Relaxed structures: Im-3m Ta(100) on Fm-3m CaTe(100)

2 cells of Ta(100) on 1 of CaTe(100), with [011] along [011]; the film is strained by −3.5% and −3.5% in the plane and +4.7% along its normal. The learned potential PET-MAD placed the film on the substrate, for up to three pairs of terminations. DFT then relaxed up to 6 Å on each side of the interface, with the rest of the substrate held and the rest of the film rigid, and the same atoms of each slab alone.

The interface (Ca6Ta14Te6), relaxed in r2SCAN+rVV10:
26
Lattice="4.497 0 0 0 4.497 0 0 0 43.2" pbc="T T F"
Te 0.003 4.496 7.397
Ca 2.253 2.248 7.562
Ca 0.007 0.003 10.602
Te 2.251 2.25 10.654
Te 0 0 13.808
Ca 2.248 2.248 13.808
Ca 0 0 16.987
Te 2.248 2.248 16.987
Te 0.016 0 20.133
Ca 2.263 2.248 20.168
Ca 4.489 4.486 23.2
Te 2.279 2.248 23.618
Ta 2.06 0.004 25.711
Ta 0.048 2.192 25.713
Ta 2.204 2.227 27.434
Ta 4.407 4.465 27.368
Ta 4.443 2.221 29.078
Ta 2.178 4.473 29.078
Ta 2.179 2.221 30.818
Ta 4.427 4.469 30.818
Ta 4.424 2.22 32.559
Ta 2.176 4.469 32.559
Ta 2.174 2.22 34.283
Ta 4.423 4.468 34.283
Ta 4.421 2.221 35.842
Ta 2.173 4.47 35.842

The strained slab of Im-3m Ta(100) alone (Ta14), relaxed in r2SCAN+rVV10:
14
Lattice="4.497 0 0 0 4.497 0 0 0 24" pbc="T T F"
Ta 4.462 2.227 6.921
Ta 2.214 4.475 6.921
Ta 2.214 2.226 8.538
Ta 4.463 4.475 8.538
Ta 4.463 2.226 10.234
Ta 2.214 4.475 10.234
Ta 2.214 2.226 11.997
Ta 4.463 4.475 11.997
Ta 4.46 2.226 13.739
Ta 2.211 4.474 13.739
Ta 2.21 2.225 15.463
Ta 4.458 4.474 15.463
Ta 4.457 2.227 17.021
Ta 2.209 4.475 17.021
